Relaxed crystal structures

AsTeSe (C2/m), relaxed in r2SCAN:
{"group": "C2/m", "cell": {"a": 11.544, "b": 4.02, "c": 8.187, "beta": 109.2}, "sites": [["As", "4i", 0.1309, 0, 0.3378], ["Te", "4i", 0.3747, 0, 0.917], ["Se", "4i", 0.3473, 0, 0.4124]]}

AsSeS (C2/m), relaxed in r2SCAN:
{"group": "C2/m", "cell": {"a": 10.925, "b": 3.801, "c": 8.796, "beta": 128.84}, "sites": [["As", "4i", 0.24, 0, 0.1704], ["Se", "4i", 0.4299, 0, 0.1203], ["S", "4i", 0.1175, 0, 0.5665]]}
